Relaxed structures from a DFT study of these cases:
- AlCl3 adsorbed on a full inhibitor layer of butanethiol (bound by BuSH → C4H9S* + ½ H2; 5.7 per nm²) on bare Ru(0001)
- the reaction [C4H9S]* + AlCl3 → Cl* + [C4H9S]AlCl2 at a full inhibitor layer of butanethiol (bound by BuSH → C4H9S* + ½ H2; 5.7 per nm²) on bare Ru(0001)
- AlCl3 adsorbed on a full inhibitor layer of butanethiol (bound by BuSH → C4H9S* + ½ H2; 5.7 per nm²), less one molecule per cell, on bare Ru(0001)
- the reaction [C4H9S]* + AlCl3 → Cl* + [C4H9S]AlCl2* at a full inhibitor layer of butanethiol (bound by BuSH → C4H9S* + ½ H2; 5.7 per nm²), less one molecule per cell, on bare Ru(0001)

They can include metastable forms and reference structures, such as a clean host or a free molecule. Learned potentials proposed many of the starting structures, and made any amorphous part.

A slab (AlC32Cl3H72Ru100S8), relaxed in r2SCAN+rVV10 with the first 50 atoms held:
216
Lattice="13.485 0 0 -6.7425 11.6784 0 0 0 27.5" pbc="T T F"
Ru 0 1.557 6
Ru 2.697 1.557 6
Ru 5.394 1.557 6
Ru 8.091 1.557 6
Ru 10.788 1.557 6
Ru -1.349 3.893 6
Ru 1.348 3.893 6
Ru 4.045 3.893 6
Ru 6.742 3.893 6
Ru 9.439 3.893 6
Ru -2.697 6.229 6
Ru 0 6.229 6
Ru 2.697 6.229 6
Ru 5.394 6.229 6
Ru 8.091 6.229 6
Ru -4.046 8.564 6
Ru -1.349 8.564 6
Ru 1.348 8.564 6
Ru 4.045 8.564 6
Ru 6.742 8.564 6
Ru -5.394 10.9 6
Ru -2.697 10.9 6
Ru 0 10.9 6
Ru 2.697 10.9 6
Ru 5.394 10.9 6
Ru 1.348 0.779 8.126
Ru 4.045 0.779 8.126
Ru 6.742 0.779 8.126
Ru 9.439 0.779 8.126
Ru 12.136 0.779 8.126
Ru 0 3.114 8.126
Ru 2.697 3.114 8.126
Ru 5.394 3.114 8.126
Ru 8.091 3.114 8.126
Ru 10.788 3.114 8.126
Ru -1.349 5.45 8.126
Ru 1.348 5.45 8.126
Ru 4.045 5.45 8.126
Ru 6.742 5.45 8.126
Ru 9.439 5.45 8.126
Ru -2.697 7.786 8.126
Ru 0 7.786 8.126
Ru 2.697 7.786 8.126
Ru 5.394 7.786 8.126
Ru 8.091 7.786 8.126
Ru -4.046 10.121 8.126
Ru -1.349 10.121 8.126
Ru 1.348 10.121 8.126
Ru 4.045 10.121 8.126
Ru 6.742 10.121 8.126
Ru 5.393 1.55 10.237
Ru 2.692 1.558 10.233
Ru 8.095 1.56 10.221
Ru 10.787 1.558 10.205
Ru -1.345 3.893 10.236
Ru 9.447 3.884 10.239
Ru 0.008 6.224 10.228
Ru 2.699 6.225 10.241
Ru 5.398 6.244 10.237
Ru 8.079 6.238 10.242
Ru -4.046 8.564 10.238
Ru -1.343 8.557 10.238
Ru 4.05 8.573 10.228
Ru -2.706 10.898 10.242
Ru 0.003 10.906 10.246
Ru -0.003 1.546 10.28
Ru 1.35 3.887 10.256
Ru 4.047 3.892 10.258
Ru 6.741 3.899 10.252
Ru -2.686 6.229 10.258
Ru 1.352 8.564 10.251
Ru 6.731 8.572 10.27
Ru -5.403 10.903 10.284
Ru 2.716 10.894 10.275
Ru 5.378 10.892 10.29
Ru 1.405 0.804 12.348
Ru 4.075 0.781 12.286
Ru 6.772 0.784 12.295
Ru 9.469 0.811 12.286
Ru 12.172 0.8 12.325
Ru 0.011 3.108 12.342
Ru 5.41 3.106 12.306
Ru 8.117 3.143 12.295
Ru 10.834 3.126 12.31
Ru 2.686 3.159 12.316
Ru 4.036 5.428 12.314
Ru 6.742 5.448 12.324
Ru 9.436 5.432 12.298
Ru -1.333 5.484 12.317
Ru 1.367 5.482 12.272
Ru 2.662 7.746 12.305
Ru -2.681 7.766 12.31
Ru -0.001 7.801 12.31
Ru 5.422 7.761 12.321
Ru 8.1 7.793 12.305
Ru -4.042 10.122 12.309
Ru -1.337 10.101 12.303
Ru 1.325 10.111 12.313
Ru 6.742 10.121 12.368
Ru 3.989 10.192 12.577
S 5.428 1.437 14.044
S 3.999 8.365 14.014
S -4.018 8.489 14.037
S -1.419 4.013 14.075
S 7.998 4.621 14.104
S -0.078 9.279 14.126
S 10.354 0.131 14.295
S 3.34 4.328 14.268
Al -0.252 0.528 14.604
Cl 1.969 0.875 14.768
Cl 6.653 10.011 14.959
H 1.11 4.966 15.076
H 8.205 0.676 15.184
H 2.319 6.251 15.281
H 10.259 4.726 15.399
C 2.137 5.179 15.39
H 6.856 3.094 15.519
H -1.458 7.95 15.542
H 1.848 10.668 15.537
C 8.978 0.007 15.568
H 0.229 7.414 15.614
H -2.132 11.492 15.563
C 5.223 0.703 15.729
C 7.624 3.837 15.741
C -2.364 4.106 15.655
C -0.425 8.288 15.669
H 10.797 3.078 15.826
H 8.088 7.701 15.792
C -4.343 7.986 15.785
C 3.818 8.669 15.831
H -3.736 7.088 15.942
H 4.069 9.723 15.947
H 6.224 0.394 16.034
H 8.543 3.32 16.028
H 2.755 8.523 16.035
H 5.672 7.655 16.173
H 3.601 1.942 16.377
H 6.197 5.237 16.502
H -4.583 9.986 16.515
Cl -0.696 1.315 16.592
C 4.588 1.644 16.73
H -1.304 5.676 16.668
C 4.724 7.812 16.697
H 5.171 2.566 16.81
C -1.602 4.637 16.845
C 2.398 4.705 16.814
C 7.174 4.833 16.789
H 7.867 5.682 16.817
C -4.063 9.069 16.806
H -2.994 9.305 16.828
C 9.468 0.429 16.939
H 10.011 1.376 16.864
H 2.035 3.677 16.929
H 4.283 6.822 16.853
C -0.214 9.093 16.934
H -0.763 10.038 16.867
H -0.694 4.045 16.985
H 3.482 4.669 16.988
H 0.845 9.36 17.022
H 3.461 11.39 17.32
H 7.656 1.382 17.583
H 0.665 5.594 17.695
H 2.059 6.648 17.656
C 1.745 5.614 17.844
H 5.478 9.469 17.825
C 8.326 0.59 17.938
H 10.135 5.188 17.982
C 4.995 8.507 18.035
H 0.982 11.356 17.972
H -2.746 11.668 17.958
C 4.467 0.969 18.094
C -2.474 4.536 18.097
H -1.705 8.093 18.125
H 7.879 8.358 18.102
H 6.451 3.334 18.171
H 10.626 3.512 18.16
C 7.105 4.211 18.184
C -0.643 8.353 18.197
C -4.545 8.62 18.183
H -0.101 7.408 18.262
H 2.994 9.313 18.358
H 5.468 0.777 18.499
H 8.099 3.843 18.462
H -4.025 7.698 18.475
H 5.717 7.914 18.604
H 2.63 1.924 18.71
C 3.752 8.73 18.89
H 5.604 5.556 18.976
H -4.876 10.606 18.978
C 3.65 1.791 19.078
H 4.084 2.785 19.218
C 6.606 5.198 19.229
H 3.297 7.781 19.182
C 8.819 0.924 19.339
H 9.42 1.837 19.339
C 2.066 5.231 19.281
H 7.263 6.071 19.289
C -4.366 9.681 19.26
C -1.736 4.873 19.384
H -1.363 5.899 19.375
H -3.31 9.915 19.412
H -0.903 10.134 19.414
H -0.879 4.209 19.521
H 1.74 4.211 19.496
H 3.142 5.278 19.471
C -0.389 9.17 19.458
H 0.678 9.372 19.583
H 9.446 0.12 19.731
H 3.999 9.275 19.803
H 7.987 1.071 20.032
H 1.571 5.898 19.992
H 3.594 1.309 20.056
H 6.559 4.744 20.221
H -4.774 9.349 20.216
H -2.386 4.763 20.254
H -0.736 8.646 20.35

A slab (AlC32Cl3H72Ru100S8), relaxed in r2SCAN+rVV10 with the first 50 atoms held:
216
Lattice="13.485 0 0 -6.7425 11.6784 0 0 0 27.5" pbc="T T F"
Ru 0 1.557 6
Ru 2.697 1.557 6
Ru 5.394 1.557 6
Ru 8.091 1.557 6
Ru 10.788 1.557 6
Ru -1.349 3.893 6
Ru 1.348 3.893 6
Ru 4.045 3.893 6
Ru 6.742 3.893 6
Ru 9.439 3.893 6
Ru -2.697 6.229 6
Ru 0 6.229 6
Ru 2.697 6.229 6
Ru 5.394 6.229 6
Ru 8.091 6.229 6
Ru -4.046 8.564 6
Ru -1.349 8.564 6
Ru 1.348 8.564 6
Ru 4.045 8.564 6
Ru 6.742 8.564 6
Ru -5.394 10.9 6
Ru -2.697 10.9 6
Ru 0 10.9 6
Ru 2.697 10.9 6
Ru 5.394 10.9 6
Ru 1.348 0.779 8.126
Ru 4.045 0.779 8.126
Ru 6.742 0.779 8.126
Ru 9.439 0.779 8.126
Ru 12.136 0.779 8.126
Ru 0 3.114 8.126
Ru 2.697 3.114 8.126
Ru 5.394 3.114 8.126
Ru 8.091 3.114 8.126
Ru 10.788 3.114 8.126
Ru -1.349 5.45 8.126
Ru 1.348 5.45 8.126
Ru 4.045 5.45 8.126
Ru 6.742 5.45 8.126
Ru 9.439 5.45 8.126
Ru -2.697 7.786 8.126
Ru 0 7.786 8.126
Ru 2.697 7.786 8.126
Ru 5.394 7.786 8.126
Ru 8.091 7.786 8.126
Ru -4.046 10.121 8.126
Ru -1.349 10.121 8.126
Ru 1.348 10.121 8.126
Ru 4.045 10.121 8.126
Ru 6.742 10.121 8.126
Ru 5.394 1.548 10.241
Ru 8.089 1.55 10.211
Ru 2.689 1.561 10.239
Ru 10.795 1.554 10.216
Ru 6.736 3.905 10.246
Ru 9.451 3.887 10.248
Ru -2.699 6.232 10.241
Ru -0.002 6.223 10.248
Ru 5.397 6.242 10.234
Ru 8.079 6.238 10.246
Ru -4.042 8.566 10.236
Ru -1.346 8.559 10.236
Ru 1.353 8.561 10.247
Ru 4.049 8.566 10.232
Ru -2.705 10.899 10.238
Ru 0.008 10.895 10.241
Ru 2.709 10.893 10.237
Ru 0.004 1.544 10.292
Ru -1.348 3.876 10.267
Ru 1.342 3.879 10.256
Ru 4.04 3.893 10.259
Ru 2.695 6.225 10.26
Ru 6.739 8.569 10.264
Ru -5.398 10.902 10.282
Ru 5.398 10.912 10.295
Ru 4.077 0.781 12.294
Ru 6.78 0.78 12.296
Ru 9.423 0.776 12.261
Ru 5.404 3.111 12.301
Ru 8.085 3.146 12.285
Ru 10.781 3.109 12.318
Ru 2.689 3.155 12.33
Ru -1.34 5.439 12.302
Ru 4.046 5.429 12.315
Ru 6.768 5.45 12.324
Ru 9.454 5.437 12.291
Ru 1.352 5.456 12.288
Ru -2.663 7.763 12.308
Ru 0.007 7.772 12.277
Ru 2.673 7.758 12.318
Ru 5.408 7.763 12.321
Ru 8.097 7.788 12.31
Ru -4.024 10.12 12.308
Ru -1.308 10.098 12.3
Ru 1.32 10.106 12.317
Ru 4.03 10.095 12.321
Ru 1.427 0.792 12.351
Ru -0.036 3.141 12.374
Ru 6.746 10.122 12.359
Ru 12.124 0.763 12.469
S 5.462 1.479 14.035
S -4.007 8.489 14.024
S 4.025 8.49 14.029
S 10.581 1.34 14.12
S 7.984 4.605 14.119
S -0.491 4.545 14.245
S 3.468 4.325 14.293
S -0.011 9.915 14.263
H 0.473 7.506 14.523
Al -0.048 0.638 14.59
Cl 2.166 0.832 14.748
Cl 6.716 10.112 14.946
C -0.035 8.277 15.128
H -1.083 7.983 15.232
H 2.614 11.243 15.162
H -2.615 5.029 15.268
H 1.465 5.236 15.355
H 2.881 6.28 15.517
H 6.112 7.386 15.489
C 10.066 0.286 15.571
C -1.768 4.42 15.591
H 6.114 4.577 15.601
C 2.53 5.251 15.591
H 7.021 3.059 15.653
H 11.404 3.379 15.651
C 7.113 4.144 15.691
H -1.778 11.525 15.657
C 5.448 0.82 15.764
C -4.155 7.999 15.8
H -3.528 7.107 15.891
H 8.285 7.707 15.917
C 4.254 8.388 15.871
H 4.226 11.452 15.907
H 6.497 0.649 16.017
H 4.484 9.409 16.174
H 8.622 1.695 16.308
C 5.36 7.431 16.286
H 3.284 8.113 16.278
H 4.955 6.417 16.378
H 1.546 9.047 16.358
H 3.732 1.91 16.452
C 0.669 8.401 16.474
Cl -0.487 1.447 16.569
H -2.763 9.447 16.571
C 9.475 1.118 16.685
H -4.451 9.922 16.705
C 4.739 1.67 16.792
H 8.129 5.665 16.816
H -0.821 5.941 16.775
H 1.041 7.414 16.758
C -3.767 9.072 16.797
H 5.255 2.621 16.936
C 7.859 4.609 16.922
C -1.153 4.901 16.889
H 10.222 1.834 17.04
H 2.314 3.666 17.026
H 8.8 4.057 17.006
C 2.793 4.651 16.965
H -0.261 4.301 17.098
H 3.867 4.479 17.1
H 6.459 8.857 17.447
H -0.528 9.958 17.364
H 1.464 11.265 17.493
C 6.015 7.867 17.597
C -0.201 8.938 17.601
H -1.112 8.332 17.663
C 9.034 0.219 17.836
H -3.02 5.375 17.849
H 6.843 7.186 17.811
H -2.569 11.616 17.899
H 1.208 5.698 17.979
H 2.74 6.541 17.985
C 4.667 0.892 18.102
C -2.113 4.803 18.069
H 6.108 5.004 18.111
C 2.285 5.55 18.089
H 3.114 11.217 18.088
H 11.058 3.76 18.188
C 7.037 4.427 18.196
C -3.817 8.493 18.213
H 6.731 3.381 18.29
H -3.127 7.644 18.278
H 5.681 0.646 18.444
H 8.67 8.081 18.383
H 4.229 8.562 18.634
H 7.809 1.692 18.849
C 5.082 7.899 18.8
H 2.886 1.836 18.879
C 0.519 8.907 18.943
H 1.456 9.467 18.903
H 4.69 6.905 19.023
C 8.622 0.999 19.075
C 3.912 1.63 19.195
H 0.765 7.881 19.226
H -2.477 9.87 19.226
H -1.184 6.353 19.27
C -3.499 9.495 19.313
H -4.173 10.354 19.268
H 4.387 2.586 19.426
C 7.801 4.847 19.444
C -1.491 5.307 19.364
H 8.119 5.891 19.38
H 9.459 1.586 19.459
C 2.573 5.005 19.479
H 2.085 4.04 19.633
H 8.7 4.239 19.571
H -0.604 4.725 19.625
H 3.645 4.856 19.633
H 5.606 8.257 19.689
H -0.093 9.336 19.74
H 8.281 0.336 19.873
H 3.869 1.045 20.116
H -2.193 5.241 20.199
H 7.191 4.737 20.343
H 2.217 5.689 20.254
H -3.603 9.037 20.298

A slab (AlC32Cl3H72Ru100S8), relaxed in r2SCAN+rVV10 with the first 50 atoms held:
216
Lattice="13.485 0 0 -6.7425 11.6784 0 0 0 27.5" pbc="T T F"
Ru 0 1.557 6
Ru 2.697 1.557 6
Ru 5.394 1.557 6
Ru 8.091 1.557 6
Ru 10.788 1.557 6
Ru -1.349 3.893 6
Ru 1.348 3.893 6
Ru 4.045 3.893 6
Ru 6.742 3.893 6
Ru 9.439 3.893 6
Ru -2.697 6.229 6
Ru 0 6.229 6
Ru 2.697 6.229 6
Ru 5.394 6.229 6
Ru 8.091 6.229 6
Ru -4.046 8.564 6
Ru -1.349 8.564 6
Ru 1.348 8.564 6
Ru 4.045 8.564 6
Ru 6.742 8.564 6
Ru -5.394 10.9 6
Ru -2.697 10.9 6
Ru 0 10.9 6
Ru 2.697 10.9 6
Ru 5.394 10.9 6
Ru 1.348 0.779 8.126
Ru 4.045 0.779 8.126
Ru 6.742 0.779 8.126
Ru 9.439 0.779 8.126
Ru 12.136 0.779 8.126
Ru 0 3.114 8.126
Ru 2.697 3.114 8.126
Ru 5.394 3.114 8.126
Ru 8.091 3.114 8.126
Ru 10.788 3.114 8.126
Ru -1.349 5.45 8.126
Ru 1.348 5.45 8.126
Ru 4.045 5.45 8.126
Ru 6.742 5.45 8.126
Ru 9.439 5.45 8.126
Ru -2.697 7.786 8.126
Ru 0 7.786 8.126
Ru 2.697 7.786 8.126
Ru 5.394 7.786 8.126
Ru 8.091 7.786 8.126
Ru -4.046 10.121 8.126
Ru -1.349 10.121 8.126
Ru 1.348 10.121 8.126
Ru 4.045 10.121 8.126
Ru 6.742 10.121 8.126
Ru 8.096 1.545 10.223
Ru 0.009 1.554 10.239
Ru 2.687 1.561 10.25
Ru 5.392 1.554 10.244
Ru 10.789 1.556 10.24
Ru 6.73 3.902 10.247
Ru 9.457 3.888 10.247
Ru -2.698 6.235 10.236
Ru -0.006 6.223 10.233
Ru 5.395 6.239 10.236
Ru 8.077 6.233 10.241
Ru -4.045 8.571 10.237
Ru -1.344 8.555 10.241
Ru 4.05 8.567 10.233
Ru 0.008 10.903 10.236
Ru 2.704 10.9 10.239
Ru -1.354 3.893 10.252
Ru 1.359 3.882 10.259
Ru 4.041 3.897 10.262
Ru 2.692 6.226 10.265
Ru 1.353 8.556 10.253
Ru 6.736 8.568 10.265
Ru -5.385 10.908 10.264
Ru -2.707 10.906 10.268
Ru 5.4 10.901 10.259
Ru 1.373 0.806 12.305
Ru 4.034 0.771 12.347
Ru 6.772 0.777 12.288
Ru 9.432 0.767 12.3
Ru 12.15 0.768 12.316
Ru -0.003 3.136 12.334
Ru 5.407 3.1 12.314
Ru 8.08 3.129 12.289
Ru 10.789 3.106 12.322
Ru -1.332 5.448 12.3
Ru 4.05 5.426 12.32
Ru 6.78 5.443 12.316
Ru 9.439 5.447 12.299
Ru 1.335 5.477 12.303
Ru -2.676 7.753 12.308
Ru 0.004 7.819 12.316
Ru 2.697 7.764 12.325
Ru 5.425 7.762 12.329
Ru 8.089 7.785 12.304
Ru -4.044 10.129 12.346
Ru -1.345 10.11 12.298
Ru 1.344 10.126 12.318
Ru 4.047 10.103 12.305
Ru 6.749 10.164 12.348
Ru 2.687 3.141 12.373
S 5.491 1.476 14.035
S 10.742 1.488 14.046
S -4.03 8.429 14.025
S 4.046 8.554 14.026
S 8.06 4.613 14.099
S 0.034 9.334 14.095
S -0.268 4.629 14.162
S 3.587 4.286 14.296
Al 1.581 0.391 14.741
Cl 6.723 10.432 14.886
H -2.274 5.212 15.349
H 9.53 0.07 15.525
H 6.194 4.247 15.527
H 1.673 5.099 15.538
H 2.991 6.281 15.48
H -1.844 3.505 15.555
C -1.461 4.526 15.595
C 2.749 5.228 15.649
H 1.19 7.864 15.561
C 6.025 0.992 15.726
C 10.032 1.027 15.695
H 7.11 1.129 15.726
C 7.139 4.772 15.694
H 8.715 6.9 15.655
C 0.289 8.465 15.708
H -0.938 11.602 15.747
H 6.913 5.837 15.796
H -0.559 7.784 15.797
C -4.384 7.915 15.757
C 4.004 8.948 15.831
H 9.271 1.792 15.869
H 4.239 10.012 15.877
Cl 0.872 1.927 16.126
H 8.296 8.589 16.058
H 2.968 8.799 16.14
Cl -3.659 11.165 16.052
H 5.968 8.19 16.233
H -2.617 8.875 16.508
H 11.838 0.255 16.575
H -2.563 7.113 16.576
H 4.258 1.751 16.673
H 4.678 7.098 16.719
C -3.213 7.984 16.716
C 4.972 8.152 16.683
H 1.097 10.223 16.655
C 11.044 0.967 16.817
H 7.958 3.14 16.824
H 8.974 4.571 16.803
C 5.333 1.725 16.855
H 11.55 1.929 16.922
H 5.676 2.76 16.905
C 7.932 4.234 16.87
C -0.795 4.831 16.919
H -0.41 5.858 16.919
C 0.388 9.418 16.884
H 0.065 4.17 17.046
C 3.234 4.725 16.999
H 4.33 4.738 17.032
H -0.582 9.898 17.042
H 2.928 3.682 17.119
H 11.236 3.677 18.016
H 1.807 8.253 17.995
H 5.404 9.776 18.006
H 3.238 11.247 18.05
C 10.375 0.588 18.134
C -1.742 4.644 18.104
H -2.533 5.401 18.074
H 1.603 5.652 18.054
H 3.084 6.58 18.077
C 5.012 8.756 18.086
H -1.503 11.669 18.102
C 5.601 1.021 18.183
H 6.268 4.454 18.223
C 7.34 4.681 18.203
C 2.688 5.562 18.152
C -3.727 8.049 18.153
C 0.822 8.699 18.157
H -4.428 8.887 18.222
H 9.506 1.237 18.305
H 7.415 5.769 18.27
H 0.145 7.859 18.347
H 6.683 0.957 18.36
H 9.187 7.141 18.38
H 3.99 8.853 18.473
H 6.887 7.888 18.724
H -2.076 9.161 18.982
H 12.223 0.08 19.15
H -1.904 7.412 19.144
C 5.853 7.956 19.067
H 3.831 1.736 19.189
H 5.467 6.94 19.178
C -2.62 8.235 19.177
H 1.556 10.445 19.213
C 11.329 0.684 19.317
C 4.911 1.704 19.353
H 7.898 2.949 19.381
C 8.025 4.034 19.399
H 9.098 4.243 19.399
C -1.002 4.707 19.435
C 0.869 9.612 19.374
H 11.66 1.715 19.465
H 5.258 2.732 19.475
H -0.258 3.91 19.497
C 3.028 4.983 19.518
H -0.471 5.657 19.549
H 2.605 3.983 19.633
H -0.113 10.038 19.59
H 4.11 4.898 19.652
H 5.861 8.422 20.055
H 10.858 0.346 20.242
H -3.019 8.288 20.192
H 5.095 1.177 20.292
H 7.612 4.401 20.34
H -1.683 4.604 20.282
H 2.641 5.609 20.325
H 1.201 9.071 20.262

A slab (C32H72Ru100S8), relaxed in r2SCAN+rVV10 with the first 50 atoms held:
212
Lattice="13.485 0 0 -6.7425 11.6784 0 0 0 27.5" pbc="T T F"
Ru 0 1.557 6
Ru 2.697 1.557 6
Ru 5.394 1.557 6
Ru 8.091 1.557 6
Ru 10.788 1.557 6
Ru -1.349 3.893 6
Ru 1.348 3.893 6
Ru 4.045 3.893 6
Ru 6.742 3.893 6
Ru 9.439 3.893 6
Ru -2.697 6.229 6
Ru 0 6.229 6
Ru 2.697 6.229 6
Ru 5.394 6.229 6
Ru 8.091 6.229 6
Ru -4.046 8.564 6
Ru -1.349 8.564 6
Ru 1.348 8.564 6
Ru 4.045 8.564 6
Ru 6.742 8.564 6
Ru -5.394 10.9 6
Ru -2.697 10.9 6
Ru 0 10.9 6
Ru 2.697 10.9 6
Ru 5.394 10.9 6
Ru 1.348 0.779 8.126
Ru 4.045 0.779 8.126
Ru 6.742 0.779 8.126
Ru 9.439 0.779 8.126
Ru 12.136 0.779 8.126
Ru 0 3.114 8.126
Ru 2.697 3.114 8.126
Ru 5.394 3.114 8.126
Ru 8.091 3.114 8.126
Ru 10.788 3.114 8.126
Ru -1.349 5.45 8.126
Ru 1.348 5.45 8.126
Ru 4.045 5.45 8.126
Ru 6.742 5.45 8.126
Ru 9.439 5.45 8.126
Ru -2.697 7.786 8.126
Ru 0 7.786 8.126
Ru 2.697 7.786 8.126
Ru 5.394 7.786 8.126
Ru 8.091 7.786 8.126
Ru -4.046 10.121 8.126
Ru -1.349 10.121 8.126
Ru 1.348 10.121 8.126
Ru 4.045 10.121 8.126
Ru 6.742 10.121 8.126
Ru 8.101 1.549 10.229
Ru 5.389 1.553 10.248
Ru 10.793 1.557 10.23
Ru -2.698 6.237 10.243
Ru -0.004 6.222 10.236
Ru 5.396 6.235 10.224
Ru 8.084 6.234 10.244
Ru -4.045 8.571 10.235
Ru -1.35 8.553 10.247
Ru 4.053 8.567 10.236
Ru 6.742 8.563 10.24
Ru 0.011 10.903 10.244
Ru 2.702 10.908 10.244
Ru 0.015 1.55 10.252
Ru 2.68 1.559 10.26
Ru -1.353 3.886 10.256
Ru 1.359 3.89 10.259
Ru 4.041 3.888 10.263
Ru 6.731 3.895 10.252
Ru 9.451 3.89 10.252
Ru 2.697 6.233 10.272
Ru 1.359 8.561 10.262
Ru -5.388 10.911 10.263
Ru -2.702 10.903 10.27
Ru 5.398 10.903 10.251
Ru 1.342 0.778 12.314
Ru 4.021 0.762 12.335
Ru 6.77 0.775 12.298
Ru 9.418 0.754 12.319
Ru 12.174 0.755 12.331
Ru 0.007 3.129 12.335
Ru 5.399 3.098 12.323
Ru 8.083 3.147 12.292
Ru 10.793 3.111 12.324
Ru -1.331 5.444 12.306
Ru 4.052 5.429 12.311
Ru 9.459 5.438 12.307
Ru 1.34 5.484 12.308
Ru 6.76 5.456 12.312
Ru -2.688 7.767 12.317
Ru 0.01 7.808 12.316
Ru 2.708 7.77 12.331
Ru 5.422 7.778 12.31
Ru 8.073 7.799 12.311
Ru -1.343 10.118 12.296
Ru 1.336 10.112 12.324
Ru 4.062 10.109 12.316
Ru 6.749 10.163 12.285
Ru 2.687 3.135 12.364
Ru -4.058 10.161 12.352
S 10.787 1.478 14.017
S -4.061 8.524 14.01
S 5.441 1.343 14.065
S 8.009 4.639 14.081
S 4.225 8.622 14.085
S 0.128 9.253 14.131
S -0.189 4.62 14.151
S 3.648 4.248 14.27
H 13.064 0.203 15.295
H 1.682 7.912 15.326
H 5.865 9.737 15.398
H -1.945 3.666 15.462
H 6.336 3.809 15.54
H 1.804 5.218 15.527
H -1.978 5.429 15.541
H 3.256 6.227 15.55
H -1.183 11.167 15.54
C -1.329 4.554 15.619
C 5.652 0.564 15.72
C 7.325 4.235 15.74
C 2.887 5.205 15.661
H 6.519 7.417 15.726
C 0.867 8.551 15.672
C 5.096 9.01 15.674
C 11.124 0.962 15.762
H -0.408 1.859 15.813
C -4.156 8.184 15.815
H 8.314 2.353 15.906
H 8.942 7.163 15.888
H 3.895 11.666 15.861
H 6.686 0.773 16.009
C 12.613 0.889 16.022
H -2.115 7.609 16.041
H 0.094 7.922 16.122
H 2.037 10.292 16.089
H -4.9 8.878 16.216
H 7.2 5.185 16.263
C 5.695 7.79 16.345
H -2.396 9.319 16.297
H 4.36 9.5 16.316
H 3.645 0.923 16.395
H 10.615 1.678 16.413
H 4.957 6.981 16.384
C 8.227 3.278 16.489
C -2.811 8.324 16.496
H 9.239 3.697 16.554
C 1.367 9.612 16.631
C 4.67 1.072 16.752
H 4.797 2.152 16.873
H 0.202 3.733 16.89
C -0.565 4.517 16.926
H -5.361 11.275 16.917
H 4.38 4.417 16.996
C 3.296 4.589 16.99
H 0.534 10.223 16.996
H 2.831 3.6 17.089
H -0.028 5.462 17.062
C 12.94 0.439 17.441
H 2.908 8.349 17.409
H 1.459 1.257 17.489
C 0.956 0.297 17.643
H 5.703 11.161 17.643
H 6.887 8.927 17.744
H 6.647 2.688 17.824
C 6.157 8.109 17.766
C 2.1 8.971 17.805
C 7.701 2.977 17.891
H 8.462 0.955 17.978
H 11.459 3.33 17.954
H 7.66 6.561 17.981
C -2.91 8.086 18
H -2.262 11.029 18.034
C 4.881 0.368 18.095
C -1.482 4.268 18.119
H 1.869 5.726 18.14
H 3.481 6.401 18.128
H 12.529 1.154 18.166
H -2.243 5.055 18.166
C 2.929 5.457 18.19
H -3.417 7.133 18.183
H 5.958 0.26 18.279
H -0.923 7.272 18.281
H 1.423 8.283 18.323
H 5.3 8.488 18.337
H 3.334 10.689 18.3
H -3.548 8.858 18.447
H 7.728 3.891 18.495
H 6.045 6.07 18.493
C 6.752 6.905 18.481
H -1.017 9.018 18.512
C 8.487 1.869 18.575
H -5.539 11.62 18.645
H 9.538 2.147 18.701
C -1.547 8.077 18.68
C 2.66 9.982 18.794
H 3.186 1.271 19.107
C 4.253 1.111 19.266
H 1.859 10.564 19.256
H 4.716 2.093 19.39
H 0.02 3.39 19.408
C -0.72 4.194 19.434
C 3.228 4.781 19.52
H 7.014 7.139 19.516
H 8.086 1.636 19.564
H 2.665 3.85 19.622
H 4.29 4.532 19.601
H -0.184 5.127 19.63
H 3.219 9.492 19.594
H -1.634 7.927 19.758
H 4.375 0.562 20.203
H -1.387 4.009 20.278
H 2.971 5.424 20.364
